Relaxed structures from a DFT study of F on O's site in Si2N2O (Cmc21)

They can include metastable forms and reference structures, such as a clean host or a free molecule. Learned potentials proposed many of the starting structures, and made any amorphous part.

A periodic cell (FN64O31Si64, charge +1), relaxed in HSE06:
160
Lattice="-4.4433 -8.2584 -9.7141 4.4433 8.2584 -9.7141 13.33 2.7528 0" pbc="T T T"
N 1.945 -0.682 -17.756
N 6.399 2.074 -17.756
N 11.384 2.071 -17.756
O 8.89 1.144 -17.215
O 13.329 3.89 -17.209
Si 1.578 0.833 -17.018
Si 7.31 0.827 -16.997
Si 10.461 0.818 -17.022
Si 11.75 3.586 -17.018
N 2.461 -2.09 -15.341
N 1.949 0.69 -15.329
N 6.93 0.68 -15.327
N 10.872 0.663 -15.341
N 2.489 3.44 -15.329
N 6.393 3.431 -15.326
N 11.378 3.444 -15.329
F 0 -1.103 -14.771
O 8.891 -1.121 -14.815
O 4.437 1.604 -14.809
O 8.889 4.355 -14.808
Si 10.462 -0.851 -14.564
Si 1.745 -0.791 -14.554
Si 7.312 -0.824 -14.57
Si 6.015 1.926 -14.57
Si 2.877 1.955 -14.565
Si 11.585 1.963 -14.554
Si 7.31 4.678 -14.57
Si 10.449 4.708 -14.565
N 2.491 -3.434 -12.898
N 6.392 -3.434 -12.898
N 1.961 -0.684 -12.892
N 6.938 -0.68 -12.899
N 10.842 -0.681 -12.898
N 2.486 2.076 -12.899
N 6.391 2.071 -12.9
N 11.369 2.07 -12.892
N 6.936 4.824 -12.898
N 10.842 4.831 -12.899
N 15.279 7.58 -12.897
O 0.001 -4.354 -12.386
O 4.444 -1.606 -12.384
O 8.886 1.146 -12.388
O 4.442 3.893 -12.387
O 13.329 3.867 -12.398
O 8.886 6.646 -12.384
Si -1.568 -4.684 -12.138
Si 1.57 -4.684 -12.138
Si 2.885 -1.945 -12.122
Si 6.022 -1.926 -12.143
Si 1.574 0.84 -12.131
Si 7.309 0.828 -12.143
Si 10.446 0.809 -12.123
Si 2.87 3.588 -12.139
Si 6.015 3.58 -12.144
Si 11.754 3.594 -12.131
Si 7.313 6.333 -12.144
Si 10.458 6.342 -12.137
N -1.947 -4.826 -10.469
N 1.949 -4.827 -10.469
N 6.936 -4.826 -10.469
N 2.489 -2.077 -10.464
N 6.394 -2.072 -10.471
N 1.95 0.677 -10.469
N 6.939 0.679 -10.472
N 10.839 0.678 -10.465
N 2.493 3.428 -10.47
N 6.39 3.43 -10.472
N 11.378 3.433 -10.469
N 6.938 6.184 -10.47
N 10.836 6.185 -10.469
N 11.381 8.937 -10.469
N 15.278 8.936 -10.469
O 4.441 -3.896 -9.955
O -0.001 -1.142 -9.961
O 8.889 -1.146 -9.956
O 4.443 1.603 -9.955
O 8.886 4.357 -9.953
O 4.443 7.111 -9.95
O 13.329 7.109 -9.95
O 0.002 -6.654 -9.95
Si -1.569 -6.334 -9.717
Si 1.575 -6.336 -9.712
Si 2.868 -3.587 -9.706
Si 6.013 -3.579 -9.72
Si 1.57 -0.83 -9.707
Si 7.316 -0.827 -9.715
Si 10.46 -0.832 -9.708
Si 2.874 1.923 -9.711
Si 6.016 1.922 -9.716
Si 11.758 1.925 -9.708
Si 7.312 4.672 -9.721
Si 10.456 4.68 -9.71
Si 6.016 7.429 -9.722
Si 11.757 7.43 -9.713
Si 14.901 7.425 -9.718
Si 16.2 10.182 -9.721
N -1.95 -6.183 -8.043
N 2.494 -3.434 -8.038
N 6.39 -3.43 -8.044
N 1.947 -0.682 -8.04
N 6.939 -0.68 -8.044
N 10.837 -0.678 -8.04
N 2.494 2.068 -8.041
N 6.392 2.07 -8.044
N 11.38 2.074 -8.04
N 6.934 4.82 -8.046
N 10.834 4.826 -8.04
N 11.379 7.58 -8.041
N 15.283 7.572 -8.045
O 0.001 -4.365 -7.523
O 4.441 -1.607 -7.525
O 8.887 1.147 -7.527
O 4.443 3.903 -7.517
O 13.329 3.9 -7.524
O 8.884 6.653 -7.501
Si -1.571 -4.671 -7.287
Si 1.574 -4.679 -7.284
Si 2.869 -1.925 -7.282
Si 6.014 -1.917 -7.29
Si 1.57 0.826 -7.282
Si 7.316 0.828 -7.287
Si 10.458 0.831 -7.283
Si 2.872 3.572 -7.287
Si 6.015 3.573 -7.289
Si 11.757 3.582 -7.283
Si 7.314 6.325 -7.309
Si 10.465 6.333 -7.282
N 2.494 -2.074 -5.611
N 6.396 -2.066 -5.617
N 1.949 0.678 -5.612
N 6.939 0.682 -5.615
N 10.834 0.684 -5.612
N 2.496 3.427 -5.613
N 6.392 3.429 -5.615
N 11.377 3.433 -5.612
N 10.846 6.186 -5.612
O -0.001 -1.146 -5.096
O 8.886 -1.148 -5.095
O 4.444 1.605 -5.096
O 8.886 4.384 -5.101
Si 1.571 -0.83 -4.855
Si 7.317 -0.821 -4.855
Si 10.456 -0.819 -4.854
Si 2.872 1.916 -4.854
Si 6.015 1.919 -4.855
Si 11.758 1.926 -4.855
Si 7.314 4.655 -4.85
Si 10.466 4.68 -4.856
N 1.949 -0.68 -3.183
N 6.936 -0.678 -3.185
N 2.494 2.072 -3.184
N 6.394 2.073 -3.185
N 11.381 2.073 -3.182
O 8.886 1.147 -2.668
O 13.33 3.901 -2.665
Si 1.571 0.827 -2.428
Si 7.315 0.829 -2.426
Si 10.458 0.83 -2.428
Si 11.758 3.58 -2.428
N 1.95 0.68 -0.754

A periodic cell (FN64O31Si64, charge -1), relaxed in HSE06:
160
Lattice="-4.4433 -8.2584 -9.7141 4.4433 8.2584 -9.7141 13.33 2.7528 0" pbc="T T T"
N 1.959 -0.682 -17.76
N 6.387 2.075 -17.759
N 11.371 2.073 -17.757
O 8.875 1.14 -17.223
O 13.331 3.881 -17.24
Si 1.575 0.817 -16.993
Si 7.297 0.825 -16.995
Si 10.451 0.83 -16.996
Si 11.757 3.577 -16.997
N 2.5 -2.073 -15.336
N 1.942 0.669 -15.324
N 6.906 0.67 -15.327
N 10.83 0.673 -15.326
N 2.472 3.428 -15.331
N 6.397 3.431 -15.33
N 11.382 3.424 -15.325
O 0.003 -1.151 -14.751
O 4.426 1.624 -14.815
O 8.894 4.361 -14.787
O 8.846 -1.125 -14.73
Si 10.433 -0.828 -14.555
Si 2.849 1.92 -14.566
Si 6 1.926 -14.571
Si 11.754 1.913 -14.559
Si 7.315 4.675 -14.57
Si 10.472 4.676 -14.567
Si 1.595 -0.848 -14.535
Si 7.253 -0.839 -14.541
N 6.377 -3.453 -12.914
N 2.599 -3.37 -12.862
N 2.064 -0.697 -12.91
N 6.745 -0.702 -12.905
N 10.848 -0.681 -12.895
N 2.47 2.087 -12.9
N 6.38 2.079 -12.903
N 11.313 2.071 -12.901
N 6.926 4.827 -12.901
N 10.874 4.831 -12.899
N 15.279 7.586 -12.902
O 0.029 -4.331 -12.375
O 8.819 1.031 -12.388
O 13.352 3.795 -12.422
O 4.434 3.903 -12.361
O 8.894 6.628 -12.385
Si 1.632 -4.59 -12.151
Si 5.745 -1.979 -12.161
Si -1.541 -4.663 -12.14
Si 3.283 -1.733 -12.077
Si 1.615 0.785 -12.149
Si 7.222 0.778 -12.145
Si 10.41 0.811 -12.142
Si 2.857 3.581 -12.139
Si 6.01 3.579 -12.139
Si 11.773 3.559 -12.15
Si 7.317 6.33 -12.144
Si 10.473 6.334 -12.145
F 4.117 -0.272 -11.606
N -1.96 -4.82 -10.473
N 1.95 -4.801 -10.467
N 6.953 -4.819 -10.472
N 6.312 -2.08 -10.484
N 2.602 -2.048 -10.45
N 6.893 0.678 -10.463
N 10.808 0.681 -10.471
N 2.466 3.442 -10.472
N 6.406 3.433 -10.473
N 11.407 3.425 -10.473
N 6.944 6.186 -10.472
N 10.846 6.185 -10.474
N 15.283 8.947 -10.472
N 11.366 8.951 -10.474
N 1.892 0.704 -10.446
O -0.005 -6.633 -9.952
O 0.021 -1.196 -9.954
O 8.848 -1.154 -9.963
O 8.898 4.361 -9.958
O 13.321 7.14 -9.95
O 4.449 -3.977 -9.908
O 4.422 1.695 -9.883
O 4.448 7.11 -9.944
Si -1.578 -6.326 -9.714
Si 1.57 -6.307 -9.724
Si 2.888 -3.566 -9.718
Si 6.009 -3.588 -9.713
Si 1.606 -0.845 -9.73
Si 7.258 -0.845 -9.739
Si 10.424 -0.834 -9.721
Si 2.837 1.935 -9.706
Si 6.003 1.937 -9.7
Si 11.779 1.903 -9.725
Si 7.322 4.676 -9.715
Si 10.476 4.669 -9.724
Si 6.023 7.431 -9.714
Si 11.747 7.446 -9.717
Si 14.896 7.443 -9.714
Si 16.204 10.19 -9.716
N 11.385 2.059 -8.053
N 10.845 4.816 -8.053
N -1.959 -6.189 -8.043
N 2.484 -3.43 -8.041
N 6.407 -3.431 -8.04
N 1.949 -0.678 -8.039
N 6.923 -0.678 -8.049
N 10.819 -0.689 -8.049
N 2.467 2.086 -8.032
N 6.402 2.086 -8.032
N 6.931 4.826 -8.049
N 11.37 7.579 -8.046
N 15.276 7.585 -8.042
O -0.01 -4.362 -7.513
O 4.443 -1.62 -7.51
O 8.885 1.14 -7.516
O 4.437 3.899 -7.493
O 13.327 3.89 -7.516
O 8.889 6.638 -7.542
Si -1.586 -4.682 -7.287
Si 1.569 -4.675 -7.288
Si 2.866 -1.926 -7.289
Si 6.018 -1.927 -7.285
Si 1.57 0.824 -7.284
Si 7.307 0.828 -7.288
Si 10.459 0.822 -7.291
Si 2.859 3.585 -7.277
Si 6.018 3.591 -7.266
Si 11.757 3.567 -7.293
Si 7.315 6.327 -7.284
Si 10.46 6.321 -7.295
N 2.497 -2.075 -5.611
N 6.399 -2.073 -5.611
N 1.956 0.681 -5.609
N 6.924 0.69 -5.614
N 10.847 0.674 -5.62
N 2.458 3.434 -5.61
N 11.381 3.417 -5.624
N 6.401 3.457 -5.597
N 10.836 6.166 -5.63
O 0.009 -1.148 -5.09
O 8.879 -1.128 -5.089
O 4.445 1.637 -5.095
O 8.893 4.36 -5.145
Si 1.582 -0.828 -4.855
Si 7.304 -0.813 -4.856
Si 10.455 -0.826 -4.857
Si 2.869 1.934 -4.854
Si 11.764 1.919 -4.857
Si 10.458 4.659 -4.865
Si 6.022 1.954 -4.846
Si 7.334 4.701 -4.814
N 1.964 -0.675 -3.184
N 6.925 -0.66 -3.185
N 2.511 2.08 -3.178
N 6.406 2.112 -3.18
N 11.392 2.07 -3.185
O 8.887 1.148 -2.66
O 13.338 3.897 -2.675
Si 1.581 0.836 -2.43
Si 10.462 0.835 -2.43
Si 7.306 0.855 -2.43
Si 11.757 3.594 -2.436
N 1.952 0.681 -0.757

A periodic cell (FN64O31Si64, charge +1), relaxed in DD-r2SCAN (31.1% exact exchange):
160
Lattice="-4.4162 -8.2106 -9.6588 4.4162 8.2106 -9.6588 13.2486 2.7369 0" pbc="T T T"
N 1.927 -0.679 -17.654
N 6.355 2.06 -17.654
N 11.32 2.057 -17.654
O 8.837 1.139 -17.118
O 13.247 3.872 -17.117
Si 1.566 0.83 -16.922
Si 7.267 0.824 -16.9
Si 10.398 0.814 -16.925
Si 11.678 3.567 -16.922
N 2.443 -2.075 -15.253
N 10.806 0.661 -15.252
N 1.93 0.688 -15.241
N 6.892 0.679 -15.239
N 2.479 3.423 -15.241
N 6.347 3.414 -15.238
N 11.315 3.425 -15.241
F -0.001 -1.092 -14.69
O 8.837 -1.114 -14.735
O 4.409 1.592 -14.729
O 8.834 4.328 -14.728
Si 1.725 -0.786 -14.471
Si 7.269 -0.819 -14.488
Si 10.399 -0.845 -14.482
Si 2.859 1.942 -14.483
Si 5.976 1.914 -14.488
Si 11.522 1.952 -14.471
Si 7.266 4.65 -14.487
Si 10.384 4.68 -14.484
N 2.48 -3.416 -12.824
N 6.346 -3.415 -12.823
N 1.94 -0.682 -12.819
N 6.902 -0.678 -12.825
N 10.77 -0.678 -12.824
N 2.475 2.062 -12.825
N 6.347 2.058 -12.825
N 11.307 2.056 -12.819
N 6.899 4.794 -12.824
N 10.77 4.8 -12.825
N 15.18 7.534 -12.823
O 0.001 -4.327 -12.319
O 4.416 -1.593 -12.319
O 8.832 1.142 -12.322
O 13.247 3.849 -12.331
O 4.414 3.873 -12.321
O 8.832 6.611 -12.318
Si -1.558 -4.656 -12.07
Si 1.56 -4.656 -12.07
Si 2.866 -1.931 -12.055
Si 5.983 -1.913 -12.075
Si 1.563 0.836 -12.062
Si 7.266 0.824 -12.075
Si 10.382 0.806 -12.056
Si 2.853 3.567 -12.071
Si 5.977 3.56 -12.075
Si 11.683 3.575 -12.062
Si 7.268 6.297 -12.075
Si 10.393 6.306 -12.069
N -1.93 -4.795 -10.408
N 1.931 -4.797 -10.408
N 6.898 -4.795 -10.408
N 2.478 -2.062 -10.404
N 6.349 -2.057 -10.411
N 1.933 0.676 -10.409
N 6.902 0.678 -10.412
N 10.767 0.676 -10.405
N 2.483 3.411 -10.41
N 6.345 3.413 -10.412
N 11.313 3.415 -10.409
N 6.901 6.151 -10.409
N 10.764 6.151 -10.408
N 11.317 8.888 -10.409
N 15.179 8.887 -10.408
O 0.002 -6.618 -9.897
O 4.413 -3.875 -9.903
O -0.002 -1.138 -9.909
O 8.834 -1.142 -9.903
O 4.416 1.591 -9.903
O 8.831 4.33 -9.901
O 4.415 7.069 -9.899
O 13.247 7.066 -9.897
Si -1.559 -6.298 -9.662
Si 1.565 -6.3 -9.657
Si 2.851 -3.566 -9.652
Si 5.975 -3.558 -9.665
Si 1.559 -0.826 -9.653
Si 7.272 -0.823 -9.661
Si 10.395 -0.828 -9.654
Si 2.857 1.911 -9.657
Si 5.978 1.91 -9.662
Si 11.686 1.914 -9.653
Si 7.268 4.645 -9.666
Si 10.39 4.652 -9.655
Si 5.978 7.385 -9.667
Si 11.686 7.387 -9.658
Si 14.809 7.382 -9.663
Si 16.102 10.122 -9.667
N -1.933 -6.148 -7.996
N 2.483 -3.416 -7.991
N 6.344 -3.412 -7.998
N 1.928 -0.68 -7.993
N 6.901 -0.678 -7.998
N 10.765 -0.676 -7.993
N 2.484 2.054 -7.995
N 6.347 2.056 -7.997
N 11.315 2.061 -7.993
N 6.896 4.791 -7.999
N 10.762 4.797 -7.993
N 11.313 7.535 -7.994
N 15.185 7.526 -7.998
O 0.001 -4.337 -7.485
O 4.413 -1.595 -7.486
O 8.832 1.143 -7.489
O 4.416 3.883 -7.478
O 13.247 3.881 -7.484
O 8.829 6.617 -7.459
Si 7.268 6.289 -7.267
Si 1.564 -4.651 -7.243
Si -1.561 -4.643 -7.246
Si 2.851 -1.913 -7.242
Si 5.975 -1.905 -7.249
Si 1.559 0.822 -7.241
Si 7.271 0.824 -7.247
Si 10.393 0.827 -7.243
Si 2.855 3.551 -7.246
Si 5.978 3.553 -7.248
Si 11.685 3.563 -7.242
Si 10.399 6.298 -7.241
N 2.484 -2.06 -5.578
N 6.351 -2.052 -5.585
N 1.932 0.676 -5.579
N 6.902 0.68 -5.582
N 10.762 0.682 -5.579
N 2.486 3.409 -5.58
N 6.347 3.411 -5.582
N 11.311 3.415 -5.579
N 10.776 6.153 -5.579
O -0.002 -1.141 -5.071
O 8.832 -1.144 -5.07
O 4.417 1.593 -5.071
O 8.83 4.361 -5.077
Si 1.56 -0.826 -4.828
Si 7.272 -0.817 -4.829
Si 10.391 -0.815 -4.828
Si 2.855 1.904 -4.827
Si 5.977 1.907 -4.828
Si 11.686 1.914 -4.828
Si 7.268 4.629 -4.824
Si 10.4 4.653 -4.829
N 1.931 -0.678 -3.164
N 6.898 -0.676 -3.166
N 2.484 2.058 -3.164
N 6.349 2.059 -3.166
N 11.316 2.06 -3.163
O 8.832 1.143 -2.657
O 13.248 3.882 -2.654
Si 1.56 0.823 -2.415
Si 7.271 0.825 -2.413
Si 10.393 0.826 -2.415
Si 11.686 3.561 -2.415
N 1.932 0.679 -0.749

A periodic cell (FN64O31Si64, charge -1), relaxed in DD-r2SCAN (31.1% exact exchange):
160
Lattice="-4.4162 -8.2106 -9.6588 4.4162 8.2106 -9.6588 13.2486 2.7369 0" pbc="T T T"
N 1.944 -0.681 -17.658
N 6.343 2.061 -17.657
N 11.308 2.058 -17.655
O 8.821 1.135 -17.128
O 13.251 3.86 -17.147
Si 1.565 0.812 -16.896
Si 7.254 0.821 -16.899
Si 10.387 0.825 -16.9
Si 11.688 3.556 -16.901
N 2.491 -2.06 -15.248
N 1.925 0.666 -15.236
N 6.869 0.667 -15.239
N 10.76 0.67 -15.238
N 2.462 3.409 -15.243
N 6.353 3.412 -15.241
N 11.32 3.405 -15.237
O 0.005 -1.148 -14.667
O 4.399 1.611 -14.733
O 8.842 4.332 -14.705
O 8.793 -1.121 -14.648
Si 1.587 -0.845 -14.452
Si 7.209 -0.836 -14.459
Si 10.369 -0.825 -14.472
Si 2.833 1.908 -14.483
Si 5.963 1.914 -14.489
Si 11.684 1.9 -14.476
Si 7.273 4.646 -14.487
Si 10.409 4.648 -14.484
N 2.589 -3.353 -12.789
N 6.335 -3.438 -12.841
N 2.053 -0.694 -12.836
N 6.705 -0.701 -12.831
N 10.778 -0.68 -12.821
N 2.46 2.073 -12.825
N 6.335 2.064 -12.829
N 11.246 2.056 -12.827
N 6.89 4.796 -12.826
N 10.805 4.801 -12.824
N 15.181 7.539 -12.827
O 13.272 3.77 -12.356
O 0.03 -4.305 -12.309
O 8.764 1.023 -12.321
O 4.408 3.883 -12.294
O 8.841 6.59 -12.32
Si -1.529 -4.636 -12.071
Si 1.623 -4.562 -12.082
Si 5.714 -1.971 -12.093
Si 1.606 0.78 -12.08
Si 7.177 0.773 -12.076
Si 10.345 0.806 -12.073
Si 11.703 3.538 -12.081
Si 2.841 3.561 -12.07
Si 5.973 3.559 -12.07
Si 7.275 6.293 -12.076
Si 10.409 6.298 -12.076
Si 3.269 -1.718 -12.006
F 4.086 -0.261 -11.536
N -1.943 -4.791 -10.412
N 1.934 -4.771 -10.406
N 6.918 -4.79 -10.411
N 6.269 -2.069 -10.423
N 2.595 -2.034 -10.388
N 1.876 0.7 -10.386
N 6.854 0.673 -10.403
N 10.738 0.678 -10.41
N 2.456 3.423 -10.411
N 6.363 3.414 -10.412
N 11.344 3.405 -10.412
N 6.908 6.151 -10.412
N 10.775 6.15 -10.413
N 11.303 8.901 -10.414
N 15.185 8.896 -10.411
O -0.004 -6.597 -9.9
O 4.424 -3.959 -9.853
O 0.022 -1.194 -9.901
O 8.793 -1.15 -9.911
O 8.845 4.331 -9.906
O 4.423 7.065 -9.891
O 13.24 7.097 -9.898
O 4.395 1.683 -9.83
Si -1.567 -6.291 -9.66
Si 1.56 -6.271 -9.669
Si 5.973 -3.57 -9.657
Si 2.873 -3.547 -9.663
Si 1.597 -0.842 -9.675
Si 7.214 -0.842 -9.684
Si 10.36 -0.831 -9.667
Si 2.82 1.922 -9.652
Si 11.709 1.889 -9.67
Si 7.279 4.646 -9.661
Si 10.412 4.64 -9.669
Si 5.987 7.386 -9.66
Si 11.676 7.401 -9.663
Si 14.805 7.398 -9.659
Si 16.108 10.129 -9.661
Si 5.965 1.924 -9.645
N -1.941 -6.156 -7.996
N 2.475 -3.413 -7.993
N 6.364 -3.414 -7.993
N 1.933 -0.678 -7.991
N 6.887 -0.677 -8.002
N 10.748 -0.689 -8.003
N 11.322 2.044 -8.007
N 2.458 2.071 -7.985
N 6.358 2.071 -7.985
N 6.895 4.795 -8.002
N 10.775 4.785 -8.006
N 11.306 7.532 -8
N 15.178 7.539 -7.995
O -0.01 -4.335 -7.473
O 4.417 -1.609 -7.471
O 8.831 1.135 -7.477
O 4.411 3.878 -7.454
O 13.246 3.868 -7.477
O 8.836 6.6 -7.504
Si 10.395 0.817 -7.25
Si 11.687 3.545 -7.252
Si 10.397 6.284 -7.255
Si -1.574 -4.655 -7.245
Si 1.559 -4.647 -7.247
Si 2.85 -1.915 -7.248
Si 5.981 -1.916 -7.244
Si 1.561 0.819 -7.243
Si 7.264 0.823 -7.247
Si 2.843 3.564 -7.236
Si 5.981 3.57 -7.226
Si 7.273 6.29 -7.244
N 2.489 -2.062 -5.578
N 6.356 -2.06 -5.578
N 1.94 0.677 -5.576
N 6.887 0.687 -5.581
N 10.777 0.671 -5.587
N 2.448 3.415 -5.577
N 6.358 3.438 -5.564
N 11.318 3.397 -5.591
N 10.766 6.13 -5.598
O 0.011 -1.146 -5.065
O 8.825 -1.124 -5.064
O 4.419 1.625 -5.071
O 8.84 4.33 -5.12
Si 1.573 -0.825 -4.828
Si 7.261 -0.81 -4.829
Si 10.391 -0.823 -4.829
Si 2.854 1.921 -4.827
Si 5.985 1.941 -4.819
Si 11.694 1.905 -4.83
Si 10.395 4.629 -4.84
Si 7.292 4.672 -4.787
N 1.948 -0.674 -3.165
N 6.889 -0.658 -3.166
N 2.502 2.065 -3.159
N 6.363 2.098 -3.161
N 11.329 2.054 -3.166
O 13.258 3.876 -2.665
O 8.834 1.143 -2.649
Si 1.572 0.831 -2.417
Si 10.398 0.83 -2.417
Si 7.263 0.851 -2.417
Si 11.688 3.572 -2.423
N 1.936 0.678 -0.752

A periodic cell (FN64O31Si64, charge +1), relaxed in r2SCAN:
160
Lattice="-4.4423 -8.2515 -9.7119 4.4423 8.2515 -9.7119 13.327 2.7505 0" pbc="T T T"
N 1.93 -0.685 -17.748
N 6.384 2.068 -17.747
N 11.396 2.065 -17.747
O 8.889 1.164 -17.223
O 13.325 3.91 -17.22
Si 1.574 0.835 -17.014
Si 7.311 0.83 -16.992
Si 10.457 0.82 -17.018
Si 11.749 3.586 -17.014
N 2.47 -2.084 -15.334
N 1.935 0.695 -15.322
N 6.941 0.684 -15.319
N 10.859 0.665 -15.333
N 2.501 3.442 -15.322
N 6.378 3.433 -15.318
N 11.388 3.446 -15.322
F -0.001 -1.119 -14.784
O 8.888 -1.139 -14.825
O 4.436 1.583 -14.818
O 8.886 4.332 -14.818
Si 10.457 -0.852 -14.56
Si 7.313 -0.825 -14.567
Si 6.01 1.922 -14.566
Si 2.879 1.951 -14.561
Si 7.311 4.672 -14.566
Si 10.443 4.702 -14.562
Si 1.739 -0.791 -14.549
Si 11.587 1.961 -14.549
N 2.503 -3.435 -12.891
N 6.377 -3.434 -12.891
N 1.945 -0.687 -12.885
N 6.95 -0.683 -12.892
N 10.825 -0.685 -12.891
N 2.498 2.071 -12.892
N 6.377 2.066 -12.893
N 11.38 2.064 -12.885
N 6.948 4.816 -12.891
N 10.826 4.823 -12.892
N 15.262 7.57 -12.89
O 0 -4.33 -12.396
O 4.443 -1.584 -12.394
O 8.884 1.165 -12.398
O 4.44 3.911 -12.397
O 13.326 3.885 -12.407
O 8.884 6.662 -12.394
Si -1.566 -4.677 -12.135
Si 1.567 -4.677 -12.134
Si 2.886 -1.94 -12.119
Si 6.017 -1.921 -12.139
Si 1.57 0.842 -12.127
Si 7.31 0.83 -12.14
Si 10.44 0.811 -12.12
Si 2.872 3.588 -12.136
Si 6.011 3.579 -12.14
Si 11.754 3.594 -12.127
Si 7.313 6.33 -12.14
Si 10.452 6.339 -12.134
N -1.934 -4.818 -10.462
N 1.935 -4.819 -10.462
N 6.947 -4.817 -10.462
N 2.501 -2.071 -10.458
N 6.379 -2.066 -10.465
N 1.937 0.681 -10.463
N 6.95 0.683 -10.465
N 10.823 0.682 -10.459
N 2.505 3.43 -10.464
N 6.375 3.432 -10.466
N 11.388 3.434 -10.463
N 6.949 6.183 -10.463
N 10.82 6.184 -10.462
N 11.392 8.934 -10.463
N 15.261 8.933 -10.462
O 0.002 -6.669 -9.96
O 4.439 -3.913 -9.966
O -0.002 -1.161 -9.973
O 8.886 -1.165 -9.966
O 4.442 1.581 -9.966
O 8.883 4.334 -9.964
O 4.441 7.086 -9.962
O 13.326 7.083 -9.961
Si -1.566 -6.331 -9.714
Si 1.572 -6.333 -9.709
Si 2.87 -3.586 -9.704
Si 6.008 -3.578 -9.717
Si 1.566 -0.831 -9.705
Si 7.317 -0.829 -9.713
Si 10.455 -0.834 -9.706
Si 2.876 1.919 -9.709
Si 6.012 1.918 -9.714
Si 11.757 1.922 -9.705
Si 7.313 4.666 -9.718
Si 10.45 4.674 -9.707
Si 6.011 7.42 -9.719
Si 11.757 7.422 -9.71
Si 14.895 7.417 -9.715
Si 16.199 10.171 -9.719
N -1.936 -6.181 -8.037
N 2.506 -3.435 -8.032
N 6.375 -3.431 -8.038
N 1.932 -0.685 -8.034
N 6.95 -0.683 -8.038
N 10.821 -0.681 -8.034
N 2.506 2.062 -8.035
N 6.377 2.064 -8.038
N 11.39 2.069 -8.034
N 6.945 4.813 -8.04
N 10.818 4.819 -8.034
N 11.389 7.57 -8.035
N 15.267 7.562 -8.039
O 0.001 -4.34 -7.535
O 4.44 -1.585 -7.536
O 8.884 1.166 -7.539
O 4.442 3.92 -7.528
O 13.325 3.918 -7.535
O 8.881 6.668 -7.511
Si -1.568 -4.664 -7.285
Si 1.571 -4.672 -7.282
Si 2.87 -1.921 -7.28
Si 6.009 -1.913 -7.288
Si 1.566 0.828 -7.28
Si 7.316 0.83 -7.285
Si 10.453 0.833 -7.281
Si 2.874 3.571 -7.285
Si 6.011 3.572 -7.287
Si 11.756 3.582 -7.281
Si 7.314 6.322 -7.307
Si 10.459 6.331 -7.28
N 2.506 -2.068 -5.605
N 6.381 -2.059 -5.612
N 1.935 0.681 -5.606
N 6.95 0.686 -5.609
N 10.818 0.688 -5.606
N 2.508 3.428 -5.608
N 6.377 3.43 -5.609
N 11.387 3.434 -5.607
N 10.83 6.185 -5.607
O -0.002 -1.165 -5.108
O 8.884 -1.167 -5.106
O 4.443 1.583 -5.108
O 8.883 4.362 -5.114
Si 1.567 -0.832 -4.853
Si 7.318 -0.823 -4.854
Si 10.45 -0.82 -4.853
Si 2.874 1.912 -4.853
Si 6.011 1.915 -4.854
Si 11.757 1.922 -4.853
Si 10.46 4.674 -4.854
Si 7.314 4.649 -4.849
N 1.935 -0.684 -3.178
N 6.947 -0.681 -3.18
N 2.506 2.066 -3.179
N 6.379 2.067 -3.18
N 11.391 2.068 -3.178
O 8.884 1.167 -2.68
O 13.326 3.919 -2.677
Si 1.568 0.829 -2.427
Si 7.316 0.831 -2.425
Si 10.453 0.833 -2.427
Si 11.758 3.581 -2.427
N 1.936 0.684 -0.75
